Relaxed structures from a DFT study of Ge on Si's site at the 30° Shockley partial in Si (Fd-3m)

They can include metastable forms and reference structures, such as a clean host or a free molecule. Learned potentials proposed many of the starting structures, and made any amorphous part.

The defect in the perfect supercell (GeSi575, charge +2), relaxed in r2SCAN:
576
Lattice="20.0042 -18.8602 0 20.0042 18.8602 0 0 0 15.3993" pbc="T T T"
Si 20.004 -16.503 -0.001
Si 22.226 -15.719 0.001
Si 15.559 -13.359 -0.001
Si 22.226 -13.359 -0.001
Si 17.781 -12.575 0.001
Si 24.448 -12.576 0.001
Si 11.114 -10.216 -0.001
Si 17.781 -10.216 -0.001
Si 24.448 -10.216 0
Si 13.335 -9.432 0
Si 20.003 -9.432 0.001
Si 26.67 -9.433 0.001
Si 13.336 -7.072 -0.001
Si 20.003 -7.072 -0.001
Si 26.666 -7.073 0.002
Si 8.891 -6.289 0
Si 15.558 -6.289 0
Si 22.225 -6.289 0.001
Si 28.886 -6.289 0.005
Si 8.891 -3.929 -0.001
Si 15.559 -3.929 -0.001
Si 22.227 -3.929 -0.001
Si 28.895 -3.929 -0.001
Si 35.563 -3.929 0
Si 4.445 -3.145 0
Si 11.113 -3.145 0
Si 17.781 -3.146 0
Si 24.448 -3.145 0.001
Si 31.115 -3.138 0.004
Si 4.446 -0.786 -0.001
Si 11.114 -0.786 -0.001
Si 17.782 -0.786 -0.001
Si 24.45 -0.786 -0.001
Si 31.116 -0.78 0.002
Si 37.786 -0.786 -0.001
Si 0 -0.002 0.001
Si 6.668 -0.002 0.001
Si 13.336 -0.002 0
Si 20.004 -0.002 0.001
Si 26.671 -0.002 0.001
Si 33.34 -0.001 0.001
Si 6.668 2.357 -0.001
Si 13.336 2.358 -0.001
Si 20.005 2.358 -0.001
Si 26.672 2.358 -0.001
Si 33.341 2.359 0
Si 8.89 3.141 0.001
Si 15.559 3.141 0
Si 22.227 3.141 0.001
Si 28.894 3.142 0.001
Si 35.563 3.142 0.001
Si 8.891 5.501 -0.001
Si 15.56 5.5 -0.001
Si 22.227 5.501 -0.001
Si 28.895 5.502 -0.001
Si 11.113 6.284 0.001
Si 17.782 6.284 0.001
Si 24.449 6.285 0.001
Si 31.117 6.285 0
Si 11.113 8.645 0
Si 17.783 8.644 0
Si 24.45 8.644 -0.001
Si 13.339 9.421 0.005
Si 20.005 9.428 0.001
Si 26.672 9.428 0
Si 13.353 11.776 0.028
Si 20.006 11.788 -0.001
Si 26.673 11.788 -0.001
Si 15.566 12.571 0.005
Si 22.227 12.571 0
Si 22.227 14.931 -0.001
Si 17.781 15.715 0.001
Si 18.892 -15.719 1.925
Si 18.892 -13.359 1.924
Si 25.561 -13.359 1.924
Si 14.447 -12.575 1.925
Si 21.114 -12.576 1.926
Si 14.447 -10.216 1.924
Si 21.115 -10.216 1.924
Si 27.783 -10.216 1.924
Si 10.002 -9.432 1.925
Si 16.669 -9.432 1.925
Si 23.337 -9.432 1.926
Si 10.003 -7.072 1.924
Si 16.67 -7.072 1.924
Si 23.335 -7.073 1.925
Si 30.006 -7.074 1.924
Si 12.224 -6.289 1.925
Si 18.892 -6.289 1.925
Si 25.556 -6.289 1.928
Si 32.229 -6.289 1.933
Si 5.557 -3.929 1.924
Si 12.225 -3.929 1.924
Si 18.893 -3.929 1.924
Si 25.56 -3.929 1.924
Si 32.23 -3.929 1.924
Si 7.779 -3.145 1.925
Si 14.447 -3.145 1.925
Si 21.115 -3.145 1.926
Si 27.783 -3.145 1.925
Si 34.452 -3.145 1.926
Si 1.112 -0.786 1.924
Si 7.78 -0.786 1.924
Si 14.448 -0.786 1.924
Si 21.116 -0.786 1.924
Si 27.783 -0.785 1.924
Si 34.452 -0.785 1.924
Si 3.334 -0.002 1.925
Si 10.002 -0.002 1.925
Si 16.67 -0.002 1.925
Si 23.338 -0.002 1.925
Si 30.004 0.001 1.927
Si 36.674 -0.002 1.925
Si 3.334 2.358 1.924
Si 10.002 2.357 1.924
Si 16.671 2.357 1.924
Si 23.338 2.358 1.924
Si 30.006 2.36 1.925
Si 36.674 2.358 1.924
Si 5.556 3.141 1.926
Si 12.224 3.141 1.926
Si 18.893 3.141 1.926
Si 25.56 3.142 1.926
Si 32.228 3.142 1.926
Si 12.225 5.5 1.924
Si 18.894 5.501 1.924
Si 25.561 5.501 1.924
Si 32.229 5.502 1.924
Si 7.779 6.284 1.926
Si 14.449 6.28 1.928
Si 21.116 6.285 1.925
Si 27.783 6.285 1.925
Si 14.45 8.639 1.928
Si 21.117 8.644 1.924
Si 27.784 8.645 1.924
Si 10.001 9.427 1.926
Si 16.671 9.427 1.926
Si 23.338 9.428 1.925
Si 16.677 11.787 1.928
Si 23.339 11.788 1.924
Si 18.897 12.571 1.928
Si 25.561 12.572 1.925
Si 18.894 14.931 1.924
Si 21.116 15.715 1.925
Si 20.004 -16.503 3.849
Si 15.559 -13.359 3.849
Si 22.227 -13.359 3.849
Si 11.114 -10.215 3.849
Si 17.781 -10.216 3.849
Si 24.449 -10.216 3.849
Si 13.336 -7.072 3.849
Si 20.003 -7.073 3.85
Si 26.672 -7.073 3.849
Si 8.891 -3.929 3.849
Si 15.559 -3.929 3.849
Si 22.227 -3.929 3.849
Si 28.895 -3.929 3.849
Si 35.564 -3.929 3.85
Si 4.446 -0.786 3.849
Si 11.114 -0.786 3.849
Si 17.782 -0.786 3.849
Si 24.449 -0.786 3.849
Si 31.118 -0.785 3.849
Si 37.786 -0.786 3.849
Si 6.668 2.358 3.849
Si 13.336 2.357 3.849
Si 20.005 2.357 3.849
Si 26.672 2.358 3.849
Si 33.34 2.358 3.849
Si 8.891 5.501 3.849
Si 22.228 5.501 3.849
Si 28.895 5.502 3.85
Si 11.114 8.644 3.849
Si 17.783 8.644 3.85
Si 24.451 8.644 3.849
Si 26.673 11.788 3.849
Si 22.228 14.931 3.849
Si 22.226 -15.719 3.85
Si 17.781 -12.575 3.85
Si 24.449 -12.576 3.85
Si 13.335 -9.432 3.85
Si 20.003 -9.432 3.85
Si 26.671 -9.432 3.85
Si 8.891 -6.289 3.85
Si 15.558 -6.289 3.85
Si 22.224 -6.289 3.851
Si 28.894 -6.289 3.85
Si 4.446 -3.145 3.85
Si 11.113 -3.145 3.85
Si 17.781 -3.146 3.85
Si 24.449 -3.145 3.85
Si 31.117 -3.145 3.85
Si 0 -0.002 3.85
Si 6.668 -0.002 3.85
Si 13.336 -0.002 3.85
Si 20.004 -0.002 3.85
Si 26.671 -0.002 3.85
Si 33.34 -0.002 3.85
Si 8.89 3.141 3.85
Si 15.559 3.139 3.851
Si 22.227 3.141 3.85
Si 28.894 3.143 3.851
Si 35.562 3.141 3.85
Si 15.561 5.498 3.851
Si 11.113 6.284 3.85
Si 17.782 6.284 3.851
Si 24.449 6.285 3.85
Si 31.117 6.285 3.85
Si 13.336 9.427 3.851
Si 20.005 9.428 3.851
Si 26.672 9.429 3.85
Si 13.337 11.787 3.853
Si 20.008 11.787 3.85
Si 15.559 12.571 3.851
Si 22.229 12.572 3.851
Si 17.782 15.715 3.85
Si 18.892 -15.719 5.775
Si 18.893 -13.359 5.774
Si 25.561 -13.359 5.774
Si 14.447 -12.575 5.775
Si 21.115 -12.576 5.775
Si 14.447 -10.216 5.774
Si 21.115 -10.216 5.774
Si 27.784 -10.216 5.774
Si 10.002 -9.432 5.775
Si 16.669 -9.432 5.775
Si 23.337 -9.432 5.775
Si 10.002 -7.072 5.774
Si 16.669 -7.072 5.774
Si 23.337 -7.073 5.774
Si 30.006 -7.073 5.774
Si 12.224 -6.289 5.775
Si 18.891 -6.289 5.775
Si 25.56 -6.289 5.775
Si 32.228 -6.289 5.775
Si 5.557 -3.929 5.774
Si 12.225 -3.929 5.774
Si 18.893 -3.929 5.774
Si 25.561 -3.929 5.774
Si 32.229 -3.929 5.774
Si 7.779 -3.145 5.775
Si 14.447 -3.145 5.775
Si 21.115 -3.145 5.775
Si 27.783 -3.145 5.775
Si 34.451 -3.145 5.775
Si 1.112 -0.786 5.774
Si 7.78 -0.786 5.774
Si 14.448 -0.786 5.774
Si 21.116 -0.786 5.774
Si 27.784 -0.786 5.774
Si 34.452 -0.786 5.774
Si 3.334 -0.002 5.775
Si 10.002 -0.002 5.775
Si 16.67 -0.003 5.775
Si 23.337 -0.002 5.775
Si 30.006 -0.002 5.775
Si 36.674 -0.002 5.775
Si 3.334 2.358 5.774
Si 10.002 2.358 5.774
Si 16.671 2.356 5.774
Si 23.338 2.358 5.774
Si 30.006 2.358 5.774
Si 36.674 2.358 5.774
Si 5.556 3.141 5.775
Si 12.224 3.141 5.775
Si 18.893 3.141 5.775
Si 25.56 3.142 5.775
Si 32.228 3.142 5.775
Si 12.225 5.501 5.774
Si 18.894 5.5 5.774
Si 25.561 5.501 5.774
Si 32.229 5.501 5.774
Si 7.779 6.284 5.775
Si 14.448 6.283 5.775
Si 21.116 6.284 5.775
Si 27.783 6.286 5.775
Si 14.449 8.643 5.774
Si 21.117 8.644 5.774
Si 27.784 8.645 5.774
Si 10.002 9.428 5.775
Si 16.671 9.428 5.775
Si 23.339 9.428 5.775
Si 16.672 11.788 5.774
Si 23.341 11.788 5.774
Si 18.894 12.571 5.775
Si 25.562 12.572 5.775
Si 18.894 14.931 5.774
Si 21.116 15.715 5.775
Si 20.004 -16.503 7.699
Si 22.226 -15.719 7.7
Si 15.559 -13.359 7.699
Si 22.227 -13.359 7.699
Si 17.781 -12.575 7.7
Si 24.449 -12.576 7.7
Si 11.114 -10.215 7.699
Si 17.781 -10.216 7.699
Si 24.449 -10.216 7.699
Si 13.335 -9.432 7.7
Si 20.003 -9.432 7.7
Si 26.671 -9.432 7.7
Si 13.336 -7.072 7.699
Si 20.003 -7.073 7.698
Si 26.672 -7.073 7.699
Si 8.891 -6.289 7.7
Si 15.558 -6.289 7.7
Si 22.224 -6.289 7.699
Si 28.894 -6.289 7.7
Si 8.891 -3.929 7.699
Si 15.559 -3.929 7.699
Si 22.227 -3.929 7.699
Si 28.895 -3.929 7.699
Si 35.564 -3.929 7.699
Si 4.445 -3.145 7.7
Si 11.113 -3.145 7.7
Si 17.781 -3.146 7.7
Si 24.449 -3.145 7.7
Si 31.117 -3.145 7.7
Si 4.446 -0.786 7.699
Si 11.114 -0.786 7.699
Si 17.782 -0.786 7.699
Si 24.449 -0.786 7.699
Si 31.118 -0.785 7.699
Si 37.786 -0.786 7.699
Si 0 -0.002 7.7
Si 6.668 -0.002 7.7
Si 13.336 -0.002 7.7
Si 20.004 -0.002 7.7
Si 26.671 -0.002 7.7
Si 33.34 -0.002 7.7
Si 6.668 2.358 7.699
Si 13.336 2.357 7.699
Si 20.005 2.357 7.699
Si 26.672 2.358 7.699
Si 33.34 2.358 7.699
Si 8.89 3.141 7.7
Si 15.559 3.139 7.7
Si 22.227 3.141 7.7
Si 28.894 3.143 7.699
Si 35.562 3.141 7.7
Si 8.891 5.501 7.699
Si 15.561 5.498 7.698
Si 22.228 5.501 7.699
Si 28.895 5.502 7.699
Si 11.113 6.284 7.7
Si 17.782 6.284 7.7
Si 24.449 6.285 7.7
Si 31.117 6.285 7.7
Si 11.114 8.644 7.699
Si 17.783 8.644 7.699
Si 24.451 8.644 7.699
Si 13.336 9.427 7.7
Si 20.005 9.428 7.7
Si 26.672 9.429 7.7
Si 13.337 11.787 7.695
Si 20.008 11.787 7.698
Si 26.673 11.788 7.699
Si 15.559 12.571 7.7
Si 22.229 12.572 7.699
Si 22.228 14.931 7.699
Si 17.782 15.715 7.7
Si 18.892 -15.719 9.625
Si 18.893 -13.359 9.624
Si 25.561 -13.359 9.624
Si 14.447 -12.575 9.625
Si 21.114 -12.576 9.625
Si 14.447 -10.216 9.624
Si 21.115 -10.216 9.624
Si 27.783 -10.216 9.624
Si 10.002 -9.432 9.625
Si 16.669 -9.432 9.625
Si 23.337 -9.432 9.625
Si 10.003 -7.072 9.624
Si 16.67 -7.072 9.624
Si 23.335 -7.073 9.623
Si 30.006 -7.074 9.624
Si 12.224 -6.289 9.625
Si 18.892 -6.289 9.625
Si 25.556 -6.289 9.623
Si 32.229 -6.289 9.618
Si 5.557 -3.929 9.624
Si 12.225 -3.929 9.624
Si 18.893 -3.929 9.624
Si 25.56 -3.929 9.624
Si 32.23 -3.929 9.624
Si 7.779 -3.145 9.625
Si 14.447 -3.145 9.625
Si 21.115 -3.145 9.625
Si 27.783 -3.145 9.625
Si 34.452 -3.145 9.624
Si 1.112 -0.786 9.624
Si 7.78 -0.786 9.624
Si 14.448 -0.786 9.624
Si 21.116 -0.786 9.624
Si 27.783 -0.785 9.624
Si 34.452 -0.785 9.624
Si 3.334 -0.002 9.625
Si 10.002 -0.002 9.625
Si 16.67 -0.002 9.625
Si 23.338 -0.002 9.625
Si 30.004 0.002 9.623
Si 36.674 -0.002 9.625
Si 3.334 2.358 9.624
Si 10.002 2.357 9.624
Si 16.671 2.357 9.624
Si 23.338 2.358 9.624
Si 30.006 2.36 9.623
Si 36.674 2.358 9.624
Si 5.556 3.141 9.625
Si 12.224 3.141 9.625
Si 18.893 3.141 9.625
Si 25.56 3.142 9.625
Si 32.228 3.142 9.625
Si 12.225 5.5 9.624
Si 18.894 5.501 9.624
Si 25.561 5.501 9.624
Si 32.229 5.502 9.624
Si 7.779 6.284 9.625
Si 14.449 6.28 9.623
Si 21.116 6.285 9.625
Si 27.783 6.285 9.625
Si 14.45 8.639 9.621
Si 21.117 8.644 9.624
Si 27.784 8.645 9.624
Si 10.001 9.427 9.624
Si 16.671 9.427 9.624
Si 23.338 9.428 9.625
Si 16.677 11.787 9.62
Si 23.339 11.788 9.624
Si 18.897 12.571 9.623
Si 25.561 12.572 9.625
Si 18.894 14.931 9.624
Si 21.116 15.715 9.625
Si 20.004 -16.502 11.549
Si 22.226 -15.719 11.55
Si 15.559 -13.359 11.549
Si 22.226 -13.359 11.549
Si 17.781 -12.575 11.55
Si 24.448 -12.576 11.55
Si 11.114 -10.216 11.549
Si 17.781 -10.216 11.549
Si 24.448 -10.216 11.548
Si 13.335 -9.432 11.55
Si 20.003 -9.432 11.55
Si 26.67 -9.433 11.55
Si 13.336 -7.072 11.549
Si 20.003 -7.073 11.549
Si 26.666 -7.073 11.546
Si 8.891 -6.289 11.55
Si 15.558 -6.289 11.55
Si 22.225 -6.289 11.55
Si 28.886 -6.289 11.546
Si 8.891 -3.929 11.549
Si 15.559 -3.929 11.549
Si 22.227 -3.929 11.549
Si 28.895 -3.929 11.549
Si 35.563 -3.929 11.548
Si 4.445 -3.145 11.55
Si 11.113 -3.145 11.55
Si 17.781 -3.146 11.55
Si 24.448 -3.145 11.55
Si 31.115 -3.138 11.546
Si 4.446 -0.786 11.549
Si 11.114 -0.786 11.549
Si 17.782 -0.786 11.549
Si 24.45 -0.786 11.549
Si 31.116 -0.78 11.546
Si 37.786 -0.786 11.549
Si 0 -0.002 11.55
Si 6.668 -0.002 11.55
Si 20.004 -0.002 11.55
Si 26.672 -0.002 11.55
Si 33.34 -0.001 11.549
Si 6.668 2.358 11.549
Si 13.336 2.358 11.549
Si 20.005 2.358 11.549
Si 26.672 2.358 11.549
Si 33.34 2.359 11.548
Si 8.89 3.141 11.55
Si 28.894 3.142 11.55
Si 35.563 3.142 11.55
Si 8.891 5.501 11.549
Si 15.56 5.5 11.549
Si 22.227 5.501 11.549
Si 28.895 5.502 11.549
Si 31.117 6.285 11.55
Si 11.113 8.645 11.548
Si 17.783 8.644 11.549
Si 24.45 8.644 11.549
Si 13.339 9.421 11.546
Si 20.005 9.428 11.55
Si 26.672 9.428 11.55
Si 13.353 11.776 11.521
Si 20.006 11.788 11.549
Si 26.673 11.788 11.549
Si 15.566 12.571 11.545
Si 22.227 14.931 11.549
Si 17.781 15.715 11.55
Si 13.336 -0.002 11.55
Si 15.559 3.141 11.55
Si 22.227 3.141 11.55
Si 11.113 6.284 11.55
Si 17.782 6.284 11.55
Si 24.449 6.285 11.55
Si 22.227 12.572 11.55
Si 18.893 -15.717 13.475
Si 18.893 -13.358 13.474
Si 25.559 -13.362 13.474
Si 14.447 -12.575 13.475
Si 21.115 -12.575 13.475
Si 14.447 -10.216 13.474
Si 21.115 -10.216 13.474
Si 27.779 -10.221 13.474
Si 10.002 -9.432 13.475
Si 16.669 -9.432 13.475
Si 23.337 -9.432 13.475
Si 10.003 -7.072 13.474
Si 16.67 -7.072 13.474
Si 23.337 -7.072 13.474
Si 29.973 -7.084 13.474
Si 12.224 -6.289 13.475
Si 18.892 -6.289 13.475
Si 25.558 -6.289 13.475
Ge 32.228 -6.29 13.475
Si 5.557 -3.929 13.474
Si 12.225 -3.929 13.474
Si 18.893 -3.929 13.474
Si 25.56 -3.929 13.474
Si 32.229 -3.895 13.473
Si 7.779 -3.145 13.475
Si 14.447 -3.145 13.475
Si 21.115 -3.145 13.475
Si 27.782 -3.145 13.475
Si 34.455 -3.138 13.475
Si 1.111 -0.786 13.474
Si 7.78 -0.786 13.474
Si 14.448 -0.786 13.474
Si 21.116 -0.786 13.474
Si 27.784 -0.785 13.474
Si 34.455 -0.78 13.474
Si 3.333 -0.003 13.475
Si 10.002 -0.002 13.475
Si 16.67 -0.002 13.475
Si 23.338 -0.002 13.475
Si 30.005 -0.001 13.475
Si 36.677 0.001 13.475
Si 3.333 2.357 13.474
Si 10.002 2.358 13.474
Si 16.671 2.357 13.474
Si 23.338 2.358 13.474
Si 30.006 2.359 13.474
Si 36.676 2.36 13.474
Si 5.555 3.14 13.475
Si 12.224 3.141 13.475
Si 18.893 3.141 13.475
Si 25.56 3.142 13.475
Si 32.228 3.142 13.475
Si 12.225 5.501 13.474
Si 18.894 5.501 13.474
Si 25.561 5.501 13.474
Si 32.229 5.501 13.474
Si 7.776 6.281 13.475
Si 14.447 6.284 13.475
Si 21.116 6.285 13.475
Si 27.783 6.285 13.475
Si 14.449 8.644 13.474
Si 21.116 8.644 13.474
Si 27.784 8.645 13.474
Si 9.996 9.421 13.475
Si 16.671 9.427 13.475
Si 23.338 9.428 13.475
Si 16.671 11.787 13.474
Si 23.339 11.788 13.474
Si 18.893 12.571 13.475
Si 25.561 12.572 13.475
Si 18.893 14.931 13.474
Si 21.115 15.715 13.475
